Relaxed structures from a DFT study of interstitial H in amorphous In-Sn-Zn oxide (In:Sn:Zn = 3:1:2)

They can include metastable forms and reference structures, such as a clean host or a free molecule. Learned potentials proposed many of the starting structures, and made any amorphous part.

A periodic cell (HIn30O85Sn10Zn20, charge -1), relaxed in r2SCAN:
146
Lattice="12.2567 0 0 0 12.2567 0 0 0 12.2567" pbc="T T T"
O 7.788 3.419 0.104
Zn 2.635 3.262 0.223
O 9.645 6.127 0.219
O 9.422 0.958 0.272
Zn 7.749 7.147 0.328
In 11.587 10.325 0.25
O 11.105 3.378 0.606
O 5.967 6.36 0.707
O 0.174 0.009 0.891
O 0.982 8.986 0.897
Sn 7.654 1.465 1.1
Sn 9.342 4.33 1.138
O 0.015 6.31 1.065
Sn 6.092 4.32 1.224
In 4.846 9.608 1.391
O 2.768 6.299 1.543
O 3.777 0.889 1.608
Zn 10.346 7.473 1.581
O 10.321 9.632 1.664
In 10.875 1.232 1.787
In 8.174 9.91 1.918
In 2.039 11.958 1.89
O 1.919 3.425 2.02
In 0.1 4.398 2.036
O 6.239 2.506 2.227
O 7.772 5.007 2.15
Sn 1.231 7.491 2.26
O 8.492 7.683 2.258
O 3.13 10.3 2.329
O 7.757 12.099 2.266
O 9.153 2.507 2.434
H 4.397 7.984 2.389
Zn 5.502 6.885 2.674
O 6.296 9.692 2.82
O 5.136 4.949 2.9
O 10.427 4.929 2.944
In 3.125 4.785 3.199
O 11.579 7.825 3.209
In 4.788 1.274 3.354
O 11.765 2.566 3.36
O 10.602 12.084 3.454
Zn 8.217 6.245 3.64
O 1.041 5.63 3.667
O 1.656 0.538 3.793
In 10.831 9.805 3.796
O 2.252 8.073 3.901
Zn 1.518 2.454 3.964
O 3.569 2.819 4.149
O 8.669 10.126 4.063
Sn 9.957 3.22 4.221
In 8.475 0.023 4.279
In 3.163 9.981 4.317
O 6.497 6.931 4.376
O 0.576 10.271 4.414
Zn 6.709 3.217 4.541
In 11.265 6.222 4.521
Zn 12.189 12.233 4.539
O 4.279 11.919 4.62
O 6.555 1.255 4.651
In 6.813 9.027 4.714
O 8.274 4.301 4.752
O 9.407 6.82 5.298
O 4.73 8.97 5.329
O 9.375 1.663 5.359
O 3.525 5.456 5.354
In 2.047 6.86 5.545
O 10.84 4.333 5.707
Zn 2.484 0.229 5.771
O 1.505 3.098 5.888
In 5.503 6.089 5.997
O 10.726 9.687 5.982
O 5.596 3.877 6.077
In 5.553 0.24 6.284
In 3.573 3.306 6.285
O 0.118 6.492 6.294
O 2.668 10.564 6.342
O 0.521 12.252 6.398
O 8.181 11.818 6.498
O 7.52 8.765 6.617
In 0.634 9.961 6.558
In 8.966 5.17 6.681
O 3.754 1.256 6.841
In 0.329 4.419 6.894
In 9.503 8.24 6.956
O 2.367 8.141 7.131
Zn 9.957 11.078 7.058
Sn 4.09 9.331 7.226
Sn 8.703 1.431 7.394
O 7.017 5.667 7.458
O 5.443 10.795 7.521
O 8.595 3.392 7.646
O 4.859 7.354 7.63
O 6.64 1.422 7.664
Zn 6.568 3.564 7.748
Zn 7.314 10.287 7.848
O 10.417 0.484 7.865
In 0.089 1.165 8.109
O 9.86 6.522 8.142
O 1.7 5.598 8.222
O 12.156 8.872 8.177
Zn 0.014 6.96 8.347
O 9.325 9.804 8.494
O 0.156 3.224 8.591
O 3.565 3.287 8.698
Zn 3.435 1.26 8.819
In 3.084 7.06 8.916
O 1.745 0.364 8.986
In 6.419 6.804 9.116
O 3.66 9.292 9.27
Zn 1.94 4.026 9.384
O 8.625 1.522 9.601
O 6.794 8.784 9.557
Zn 11.222 9.61 9.645
O 6.354 3.26 9.665
In 6.598 0.992 9.812
O 7.25 11.208 9.834
O 4.65 0.15 9.936
O 4.618 6.015 10.042
O 11.78 6.127 10.043
Zn 4.703 4.016 10.206
Zn 8.159 3.431 10.276
Sn 9.79 6.303 10.291
In 5.321 10.152 10.305
O 11.718 1.304 10.441
O 9.828 4.262 10.361
Sn 8.482 9.67 10.484
O 7.798 6.265 10.565
O 10.013 8.292 10.649
Zn 9.89 0.529 10.663
In 11.637 3.391 10.695
O 0.496 10.347 10.747
O 2.192 7.217 10.855
In 1.21 0.239 10.98
O 10.098 10.875 10.978
O 1.297 4.182 11.227
O 2.824 1.712 11.374
In 2.248 9.302 11.389
Zn 0.73 6.144 11.53
O 6.208 1.318 11.924
O 4.225 8.646 11.896
Sn 4.331 0.443 11.976
O 2.666 11.355 12.03
In 4.018 6.527 12.077
O 4.425 4.191 12.212
O 5.421 11.019 12.238
O 7.682 9.152 12.254

A periodic cell (HIn30O85Sn10Zn20, charge -1), relaxed in HSE06:
146
Lattice="12.2567 0 0 0 12.2567 0 0 0 12.2567" pbc="T T T"
O 7.793 3.42 0.113
Zn 2.632 3.274 0.216
O 9.639 6.109 0.215
O 9.422 0.974 0.287
Zn 7.757 7.145 0.317
In 11.58 10.338 0.272
O 11.09 3.396 0.608
O 5.973 6.349 0.696
O 0.169 0.005 0.915
O 0.965 8.979 0.927
Sn 7.65 1.466 1.098
O 0.022 6.307 1.065
Sn 6.089 4.316 1.228
Sn 9.334 4.328 1.151
In 4.839 9.614 1.395
O 2.769 6.321 1.548
O 3.801 0.849 1.614
Zn 10.342 7.46 1.589
O 10.318 9.641 1.675
In 10.862 1.231 1.804
In 8.175 9.905 1.914
In 2.047 11.961 1.893
O 1.909 3.449 2.019
In 0.087 4.406 2.03
O 7.764 5.001 2.149
O 6.222 2.49 2.179
Sn 1.221 7.48 2.275
O 8.491 7.681 2.257
O 3.131 10.304 2.338
O 7.767 12.108 2.264
O 9.152 2.522 2.437
H 4.396 7.994 2.392
Zn 5.513 6.879 2.665
O 6.3 9.684 2.808
O 10.425 4.933 2.95
O 5.112 4.955 2.868
In 3.117 4.798 3.19
O 11.57 7.816 3.216
In 4.79 1.294 3.35
O 11.751 2.573 3.352
O 10.586 12.1 3.461
O 1.04 5.641 3.649
Zn 8.218 6.241 3.644
O 1.649 0.547 3.782
In 10.809 9.797 3.802
Zn 1.518 2.464 3.949
O 2.223 8.09 3.915
O 3.574 2.829 4.136
O 8.661 10.131 4.052
Sn 9.961 3.228 4.218
In 8.48 0.024 4.269
In 3.207 9.965 4.309
O 6.494 6.926 4.383
O 0.519 10.283 4.416
In 11.272 6.22 4.527
Zn 12.188 12.236 4.533
O 6.538 1.253 4.65
O 4.277 11.934 4.616
Zn 6.755 3.184 4.66
In 6.817 9.018 4.699
O 8.287 4.305 4.76
O 9.341 1.683 5.34
O 3.535 5.471 5.338
O 9.42 6.809 5.306
O 4.746 8.97 5.33
In 2.064 6.867 5.548
O 10.848 4.33 5.706
Zn 2.492 0.209 5.755
O 1.52 3.143 5.867
In 5.507 6.088 6.003
O 10.703 9.676 5.989
O 5.581 3.883 6.111
In 5.538 0.248 6.283
In 3.571 3.302 6.263
O 0.143 6.474 6.283
O 2.659 10.525 6.309
O 0.53 0 6.406
In 0.612 9.992 6.536
O 8.185 11.834 6.483
O 7.528 8.783 6.594
In 8.976 5.169 6.687
O 3.745 1.263 6.835
In 0.332 4.419 6.895
In 9.486 8.237 6.954
O 2.402 8.113 7.145
Zn 9.934 11.072 7.067
Sn 4.095 9.32 7.219
Sn 8.699 1.427 7.383
O 7.024 5.668 7.455
O 5.435 10.794 7.483
O 8.591 3.38 7.617
O 4.88 7.348 7.624
O 6.645 1.411 7.661
O 10.419 0.501 7.832
Zn 6.579 3.567 7.772
Zn 7.3 10.281 7.846
In 0.083 1.156 8.119
O 9.84 6.529 8.133
O 1.702 5.612 8.233
O 12.188 8.91 8.167
Zn 0.062 6.994 8.338
O 9.316 9.799 8.495
O 0.153 3.214 8.576
O 3.561 3.289 8.718
Zn 3.429 1.266 8.82
In 3.109 7.064 8.926
O 1.732 0.381 9.006
In 6.431 6.806 9.11
O 3.703 9.284 9.249
Zn 1.924 4.027 9.372
O 8.625 1.507 9.592
O 6.797 8.777 9.566
O 6.366 3.247 9.678
Zn 11.231 9.586 9.659
In 6.602 0.981 9.807
O 7.238 11.194 9.827
O 4.652 0.164 9.942
O 4.632 6.03 10.049
O 11.776 6.181 10.032
Zn 4.719 4.025 10.206
Zn 8.178 3.415 10.297
O 9.85 4.265 10.324
Sn 9.796 6.302 10.275
In 5.321 10.14 10.305
O 11.722 1.297 10.455
O 7.814 6.262 10.541
Sn 8.483 9.668 10.476
O 9.994 8.287 10.633
Zn 9.887 0.524 10.68
In 11.63 3.372 10.704
O 0.492 10.333 10.783
O 2.204 7.225 10.856
In 1.213 0.228 10.99
O 10.091 10.865 10.988
O 1.273 4.175 11.218
O 2.814 1.688 11.416
Zn 0.728 6.146 11.517
In 2.228 9.289 11.452
O 6.225 1.277 11.917
O 4.205 8.645 11.915
Sn 4.335 0.434 11.976
O 2.657 11.348 12.04
In 4.027 6.533 12.086
O 4.43 4.197 12.212
O 7.704 9.159 12.25
O 5.397 11 12.222

A periodic cell (HIn30O85Sn10Zn20, charge +1), relaxed in r2SCAN:
146
Lattice="12.2567 0 0 0 12.2567 0 0 0 12.2567" pbc="T T T"
O 7.798 3.416 0.13
Zn 2.649 3.282 0.19
O 9.695 6.123 0.225
In 11.547 10.324 0.209
O 9.415 0.903 0.322
Zn 7.793 7.142 0.254
O 11.119 3.372 0.628
O 6 6.414 0.696
O 0.164 -0.001 0.852
O 1 9.094 0.901
Sn 7.642 1.44 1.116
Sn 9.352 4.328 1.143
O 0.107 6.367 1.084
Sn 6.104 4.346 1.241
In 4.834 9.766 1.297
O 3.751 0.852 1.572
Zn 10.388 7.466 1.584
O 2.953 6.552 1.653
O 10.307 9.643 1.67
In 2.034 11.847 1.728
In 10.891 1.219 1.806
In 8.13 9.788 1.918
O 1.966 3.522 1.986
In 0.127 4.437 2.02
O 6.232 2.516 2.22
O 7.79 5.014 2.163
Sn 1.286 7.591 2.276
O 8.54 7.633 2.268
O 3.164 10.274 2.35
O 7.606 12.022 2.266
O 9.164 2.472 2.457
Zn 5.84 6.966 2.616
O 6.124 8.989 2.652
O 10.464 4.916 2.943
O 5.174 5.07 2.886
In 3.174 4.875 3.176
O 11.622 7.867 3.216
In 4.773 1.353 3.307
O 11.802 2.527 3.374
O 10.637 12.045 3.512
O 1.662 0.573 3.644
O 1.086 5.665 3.664
Zn 8.266 6.21 3.692
In 10.854 9.835 3.759
O 2.295 8.136 3.941
Zn 1.514 2.544 3.974
O 8.495 10.102 4.014
H 2.504 0.341 4.143
O 3.534 2.867 4.12
Sn 9.984 3.205 4.226
In 8.424 0.003 4.265
In 3.057 10.104 4.384
O 0.666 10.322 4.439
In 11.287 6.235 4.506
O 6.546 6.911 4.465
O 4.071 12.061 4.57
Zn 12.239 12.242 4.634
O 6.498 1.206 4.652
Zn 6.793 3.139 4.655
O 8.3 4.293 4.756
In 6.787 8.991 4.772
O 9.331 1.65 5.331
O 9.436 6.811 5.313
O 4.736 9.15 5.299
O 3.534 5.441 5.376
In 2.059 6.848 5.529
O 10.859 4.321 5.699
O 1.491 3.055 5.921
O 10.717 9.684 5.901
In 5.517 6.018 6.009
O 5.6 3.828 6.089
In 5.434 0.252 6.273
In 3.559 3.309 6.264
O 0.126 6.501 6.273
In 0.621 9.838 6.543
O 2.645 10.588 6.481
O 8.192 11.789 6.46
O 0.393 12.22 6.522
In 8.993 5.16 6.697
O 7.532 8.764 6.669
Zn 2.301 0.17 6.902
In 0.338 4.432 6.882
O 3.785 1.332 7.009
In 9.524 8.237 6.965
Zn 9.981 11.076 7.014
O 2.37 8.152 7.101
Sn 4.111 9.319 7.226
Sn 8.661 1.414 7.366
O 7.027 5.644 7.476
O 5.426 10.818 7.54
O 6.629 1.396 7.643
O 8.593 3.372 7.621
O 4.867 7.367 7.591
Zn 6.575 3.562 7.77
Zn 7.341 10.352 7.805
O 10.335 0.465 7.898
O 9.886 6.512 8.149
O 12.09 8.819 8.145
In 12.178 1.259 8.197
O 1.676 5.645 8.213
Zn 12.247 6.921 8.353
O 9.366 9.815 8.478
O 0.121 3.296 8.616
O 3.568 3.458 8.735
O 1.76 0.522 8.879
In 3.099 7.059 8.898
Zn 3.48 1.526 9.05
In 6.453 6.842 9.089
O 3.649 9.296 9.274
Zn 1.907 4.115 9.407
O 8.626 1.557 9.625
O 6.792 8.808 9.563
Zn 11.202 9.624 9.61
O 6.349 3.262 9.673
In 6.617 1.01 9.799
O 7.273 11.23 9.783
O 4.656 0.195 9.92
O 4.658 6.093 10.046
O 11.786 6.108 10.066
Zn 4.756 4.117 10.223
In 5.327 10.215 10.216
Zn 8.151 3.435 10.309
Sn 9.803 6.308 10.295
O 11.719 1.318 10.43
O 9.814 4.27 10.382
Sn 8.482 9.681 10.462
O 7.813 6.291 10.565
Zn 9.858 0.544 10.687
In 11.631 3.433 10.726
O 10.019 8.305 10.653
O 0.498 10.377 10.691
O 2.213 7.219 10.849
In 1.213 0.228 10.903
O 10.092 10.891 10.962
O 2.833 1.737 11.294
O 1.294 4.208 11.254
In 2.241 9.302 11.326
Zn 0.738 6.178 11.533
Sn 4.36 0.498 11.946
O 6.216 1.366 11.916
O 4.201 8.69 11.93
O 2.701 11.366 11.94
In 4.05 6.574 12.075
O 4.435 4.243 12.225
O 7.685 9.152 12.24
O 5.48 11.083 12.158

A periodic cell (HIn30O85Sn10Zn20, charge +1), relaxed in HSE06:
146
Lattice="12.2567 0 0 0 12.2567 0 0 0 12.2567" pbc="T T T"
O 7.802 3.417 0.139
Zn 2.643 3.289 0.185
O 9.673 6.101 0.216
Zn 7.796 7.138 0.221
In 11.541 10.338 0.236
O 9.423 0.921 0.34
O 11.1 3.395 0.627
O 6.009 6.397 0.675
O 0.978 9.074 0.928
O 0.159 12.251 0.887
Sn 7.645 1.445 1.117
O 0.087 6.368 1.082
Sn 6.101 4.343 1.246
Sn 9.341 4.327 1.161
In 4.816 9.773 1.304
O 3.783 0.826 1.571
O 2.916 6.533 1.634
Zn 10.38 7.447 1.591
O 10.31 9.65 1.691
In 2.046 11.873 1.728
In 10.876 1.209 1.835
In 8.137 9.769 1.921
O 1.944 3.531 1.989
In 0.111 4.447 2.006
O 6.217 2.505 2.179
O 7.779 5.007 2.169
Sn 1.267 7.568 2.287
O 8.534 7.626 2.269
O 7.629 12.04 2.268
O 3.163 10.302 2.362
O 9.164 2.49 2.459
Zn 5.881 6.964 2.596
O 6.121 8.995 2.634
O 5.153 5.09 2.851
O 10.465 4.918 2.952
In 3.167 4.888 3.157
O 11.614 7.86 3.23
In 4.779 1.362 3.303
O 11.782 2.522 3.372
O 10.633 12.038 3.534
O 1.67 0.578 3.647
O 1.081 5.675 3.642
Zn 8.271 6.204 3.706
In 10.857 9.829 3.77
Zn 1.514 2.555 3.947
O 2.279 8.14 3.935
O 8.468 10.103 4.007
H 2.515 0.355 4.139
O 3.545 2.877 4.092
Sn 9.985 3.212 4.227
In 8.423 12.252 4.261
In 3.053 10.107 4.384
In 11.295 6.23 4.516
O 6.542 6.913 4.467
O 0.655 10.319 4.456
O 4.056 12.08 4.572
Zn 12.252 12.239 4.639
O 6.479 1.201 4.656
Zn 6.834 3.108 4.748
O 8.312 4.295 4.768
In 6.773 8.989 4.76
O 9.289 1.666 5.308
O 9.45 6.8 5.322
O 4.731 9.162 5.288
O 3.544 5.452 5.354
In 2.077 6.857 5.523
O 10.866 4.315 5.702
O 1.508 3.103 5.889
O 10.708 9.673 5.905
In 5.521 6.016 6.008
O 5.588 3.834 6.112
In 3.561 3.306 6.218
In 5.41 0.265 6.274
O 0.156 6.48 6.26
In 0.612 9.862 6.543
O 2.645 10.568 6.478
O 8.206 11.8 6.453
O 0.4 12.217 6.538
O 7.53 8.785 6.647
In 9.001 5.159 6.704
Zn 2.312 0.145 6.927
In 0.346 4.431 6.883
O 3.772 1.35 7.006
In 9.498 8.239 6.955
Zn 9.977 11.075 7.025
O 2.399 8.134 7.101
Sn 4.121 9.308 7.214
Sn 8.658 1.412 7.354
O 7.031 5.649 7.471
O 5.42 10.821 7.507
O 6.635 1.384 7.639
O 8.583 3.362 7.591
O 4.882 7.362 7.578
Zn 6.581 3.568 7.79
Zn 7.339 10.368 7.79
O 10.344 0.496 7.858
O 9.872 6.526 8.134
In 12.18 1.253 8.212
O 1.682 5.658 8.221
O 12.135 8.853 8.153
Zn 0.024 6.949 8.342
O 9.367 9.81 8.476
O 0.125 3.286 8.604
O 3.565 3.459 8.781
O 1.755 0.521 8.892
In 3.115 7.07 8.903
Zn 3.477 1.535 9.056
In 6.455 6.849 9.081
O 3.694 9.285 9.253
Zn 1.894 4.124 9.404
O 8.631 1.543 9.619
O 6.795 8.804 9.575
Zn 11.205 9.598 9.629
O 6.363 3.252 9.686
In 6.627 1.008 9.795
O 7.269 11.222 9.769
O 4.665 0.21 9.922
O 4.666 6.11 10.05
O 11.78 6.155 10.055
Zn 4.772 4.127 10.228
In 5.332 10.223 10.191
Zn 8.17 3.422 10.326
O 9.838 4.271 10.331
Sn 9.806 6.305 10.273
O 11.732 1.31 10.437
O 7.825 6.287 10.53
Sn 8.481 9.679 10.454
O 9.995 8.296 10.636
Zn 9.859 0.537 10.707
In 11.623 3.416 10.734
O 0.494 10.366 10.733
O 2.216 7.227 10.843
In 1.221 0.212 10.907
O 10.085 10.878 10.977
O 2.826 1.711 11.33
O 1.267 4.202 11.254
In 2.217 9.284 11.394
Zn 0.733 6.182 11.522
Sn 4.368 0.488 11.942
O 6.239 1.316 11.912
O 4.159 8.672 11.98
O 2.691 11.361 11.952
In 4.053 6.571 12.082
O 5.445 11.053 12.133
O 4.438 4.245 12.231
O 7.714 9.158 12.238

A periodic cell (HIn30O85Sn10Zn20, charge +1), relaxed in r2SCAN:
146
Lattice="12.2567 0 0 0 12.2567 0 0 0 12.2567" pbc="T T T"
O 7.821 3.427 0.139
Zn 2.658 3.292 0.177
O 9.706 6.162 0.248
Zn 7.785 7.161 0.225
In 11.532 10.31 0.218
O 9.408 0.878 0.335
O 11.121 3.344 0.634
O 6.013 6.4 0.679
O 0.93 8.978 0.847
O 0.141 12.244 0.829
Sn 7.649 1.452 1.124
O 0.173 6.187 1.059
Sn 6.122 4.344 1.235
Sn 9.381 4.346 1.151
In 4.73 9.824 1.321
O 3.824 0.799 1.612
Zn 10.292 7.522 1.6
O 3.024 6.609 1.739
O 10.267 9.646 1.683
In 10.888 1.19 1.819
In 2.021 11.933 1.768
In 8.067 9.828 1.928
O 2.028 3.486 1.999
In 0.151 4.317 2.086
O 6.243 2.527 2.219
O 7.811 5.014 2.176
Sn 1.226 7.486 2.207
O 8.456 7.654 2.285
O 7.569 12.041 2.271
O 3.042 10.237 2.387
O 9.172 2.451 2.478
Zn 5.912 6.977 2.58
O 6.063 9.013 2.622
O 5.213 5.058 2.897
O 10.487 4.885 2.951
In 3.213 4.814 3.199
O 11.613 7.843 3.168
In 4.854 1.288 3.348
O 11.834 2.498 3.38
O 10.614 12.019 3.519
O 1.705 0.384 3.707
O 1.105 5.707 3.67
Zn 8.248 6.226 3.718
H 3.245 8.018 3.69
In 10.808 9.828 3.779
O 2.313 8.146 3.933
Zn 1.64 2.302 4.008
O 8.42 10.129 4.026
O 3.61 2.816 4.139
Sn 9.994 3.181 4.239
In 8.409 0.039 4.271
In 2.967 10.516 4.418
In 11.283 6.222 4.489
O 6.523 6.96 4.457
O 0.631 10.22 4.496
O 4.6 11.851 4.534
Zn 6.751 3.261 4.571
Zn 0.012 12.214 4.592
O 6.612 1.336 4.687
In 6.634 9.076 4.748
O 8.327 4.31 4.766
O 4.55 9.093 5.231
O 3.548 5.461 5.335
O 9.44 6.813 5.297
O 9.419 1.627 5.382
In 2.048 6.804 5.605
O 10.872 4.319 5.695
O 1.543 3.03 5.911
O 10.653 9.676 5.91
In 5.527 6.062 6.014
O 5.614 3.886 6.101
In 5.576 0.251 6.304
In 3.606 3.291 6.275
O 0.103 6.49 6.268
O 2.62 10.665 6.514
O 8.125 11.818 6.476
O 0.35 12.217 6.526
O 7.443 8.774 6.622
In 0.592 9.858 6.583
In 9.01 5.163 6.697
Zn 2.251 0.261 6.88
In 0.352 4.389 6.856
In 9.428 8.238 6.93
O 3.831 1.29 6.953
Zn 9.922 11.07 7.012
O 2.309 8.188 7.097
Sn 4.061 9.33 7.189
Sn 8.67 1.436 7.382
O 7.047 5.685 7.477
O 8.614 3.394 7.649
O 4.827 7.376 7.585
O 5.404 10.784 7.561
O 6.641 1.442 7.691
Zn 6.592 3.596 7.778
Zn 7.309 10.318 7.828
O 10.296 0.421 7.952
O 9.886 6.539 8.137
In 12.143 1.232 8.216
O 1.707 5.63 8.151
O 12.084 8.836 8.173
Zn 12.192 6.923 8.304
O 9.305 9.791 8.466
O 0.105 3.281 8.601
O 3.586 3.425 8.716
O 1.757 0.547 8.883
In 3.082 7.073 8.908
Zn 3.507 1.492 9.012
In 6.438 6.85 9.098
O 3.613 9.29 9.265
Zn 1.91 4.088 9.355
O 6.77 8.815 9.571
Zn 11.184 9.633 9.619
O 8.636 1.589 9.655
O 6.36 3.298 9.686
In 6.631 1.031 9.831
O 7.263 11.243 9.793
O 4.663 0.2 9.927
O 4.653 6.1 10.045
O 11.795 6.126 10.031
Zn 4.749 4.125 10.219
In 5.297 10.233 10.188
Zn 8.162 3.464 10.319
Sn 9.816 6.328 10.293
O 11.718 1.306 10.432
O 9.831 4.294 10.425
Sn 8.466 9.692 10.466
O 7.824 6.301 10.559
Zn 9.855 0.543 10.699
In 11.632 3.41 10.733
O 10.012 8.317 10.661
O 0.495 10.382 10.701
In 1.221 0.221 10.917
O 2.22 7.19 10.861
O 10.092 10.887 10.949
O 1.309 4.169 11.202
O 2.834 1.718 11.333
In 2.219 9.289 11.329
Zn 0.745 6.123 11.496
O 6.214 1.377 11.927
Sn 4.365 0.491 11.962
O 4.167 8.692 11.957
O 2.694 11.356 11.982
In 4.053 6.582 12.089
O 4.432 4.263 12.225
O 7.699 9.158 12.244
O 5.472 11.066 12.152

A periodic cell (HIn30O85Sn10Zn20, charge +1), relaxed in HSE06:
146
Lattice="12.2567 0 0 0 12.2567 0 0 0 12.2567" pbc="T T T"
O 7.818 3.432 0.149
Zn 2.652 3.294 0.176
O 9.667 6.147 0.241
Zn 7.78 7.159 0.166
In 11.52 10.322 0.243
O 9.417 0.9 0.353
O 11.092 3.376 0.629
O 6.026 6.383 0.648
O 0.906 8.969 0.886
O 0.131 12.235 0.856
Sn 7.652 1.457 1.127
O 0.135 6.191 1.053
Sn 6.115 4.343 1.244
Sn 9.361 4.349 1.171
In 4.728 9.824 1.319
O 3.852 0.764 1.609
Zn 10.265 7.503 1.613
O 2.964 6.571 1.712
O 10.269 9.642 1.705
In 10.875 1.179 1.849
In 2.029 11.941 1.771
In 8.075 9.814 1.934
O 2.002 3.496 2.004
In 0.128 4.326 2.071
O 6.223 2.513 2.174
O 7.793 5.005 2.189
Sn 1.195 7.459 2.213
O 8.432 7.646 2.302
O 7.6 12.052 2.271
O 3.063 10.264 2.399
O 9.167 2.468 2.481
Zn 6.001 6.983 2.548
O 6.068 9.028 2.611
O 5.185 5.096 2.853
O 10.474 4.895 2.96
In 3.205 4.83 3.176
O 11.601 7.834 3.185
In 4.854 1.307 3.339
O 11.804 2.511 3.364
O 10.618 12.008 3.54
H 3.233 7.998 3.646
O 1.676 0.415 3.677
O 1.087 5.709 3.652
Zn 8.258 6.208 3.745
In 10.825 9.825 3.786
O 2.313 8.127 3.91
Zn 1.643 2.326 3.97
O 8.401 10.132 4.022
O 3.622 2.834 4.116
Sn 9.994 3.189 4.237
In 8.409 0.028 4.271
In 2.991 10.511 4.422
In 11.288 6.213 4.5
O 6.522 6.954 4.464
O 0.645 10.218 4.51
O 4.548 11.909 4.557
Zn 0.032 12.206 4.606
O 6.595 1.314 4.687
Zn 6.802 3.213 4.7
In 6.647 9.058 4.74
O 8.339 4.312 4.784
O 4.572 9.123 5.226
O 3.552 5.471 5.315
O 9.457 6.802 5.315
O 9.381 1.643 5.357
In 2.061 6.808 5.594
O 10.876 4.31 5.698
O 1.554 3.077 5.876
O 10.659 9.67 5.906
In 5.527 6.053 6.01
O 5.596 3.887 6.133
In 3.599 3.286 6.24
In 5.544 0.265 6.314
O 0.131 6.466 6.256
O 2.634 10.647 6.51
O 8.152 11.826 6.471
O 0.364 12.207 6.549
O 7.459 8.788 6.61
In 0.604 9.867 6.582
In 9.019 5.165 6.712
Zn 2.269 0.228 6.922
In 0.356 4.386 6.854
In 9.428 8.244 6.925
O 3.818 1.313 6.969
Zn 9.939 11.074 7.019
O 2.333 8.178 7.082
Sn 4.077 9.318 7.176
Sn 8.671 1.433 7.37
O 7.046 5.689 7.471
O 5.407 10.785 7.548
O 8.6 3.383 7.615
O 4.834 7.369 7.565
O 6.653 1.425 7.687
Zn 6.598 3.602 7.803
Zn 7.328 10.34 7.802
O 10.311 0.458 7.916
O 9.879 6.55 8.125
In 12.151 1.229 8.233
O 1.707 5.653 8.165
O 12.114 8.858 8.171
Zn 12.23 6.943 8.303
O 9.316 9.794 8.463
O 0.11 3.273 8.587
O 3.577 3.44 8.755
O 1.752 0.545 8.906
In 3.096 7.088 8.913
Zn 3.495 1.516 9.034
In 6.437 6.865 9.082
O 3.657 9.278 9.238
Zn 1.893 4.107 9.356
O 8.643 1.579 9.65
O 6.774 8.818 9.582
Zn 11.192 9.603 9.638
O 6.368 3.285 9.701
In 6.644 1.033 9.829
O 7.271 11.243 9.773
O 4.673 0.223 9.926
O 4.661 6.121 10.046
O 11.786 6.163 10.028
In 5.306 10.268 10.121
Zn 4.763 4.141 10.22
Zn 8.176 3.453 10.341
Sn 9.816 6.325 10.268
O 11.73 1.304 10.441
O 9.848 4.297 10.37
O 7.834 6.298 10.512
Sn 8.465 9.694 10.456
O 9.986 8.308 10.639
Zn 9.856 0.54 10.72
In 11.621 3.4 10.741
O 0.489 10.364 10.742
In 1.22 0.204 10.93
O 2.216 7.198 10.853
O 10.084 10.877 10.966
O 1.282 4.161 11.206
O 2.832 1.693 11.366
In 2.194 9.27 11.403
Zn 0.739 6.125 11.491
O 6.24 1.317 11.926
Sn 4.372 0.474 11.959
O 4.108 8.658 12.024
O 2.678 11.351 11.993
In 4.052 6.57 12.099
O 5.427 11.024 12.102
O 4.431 4.265 12.229
O 7.733 9.164 12.244
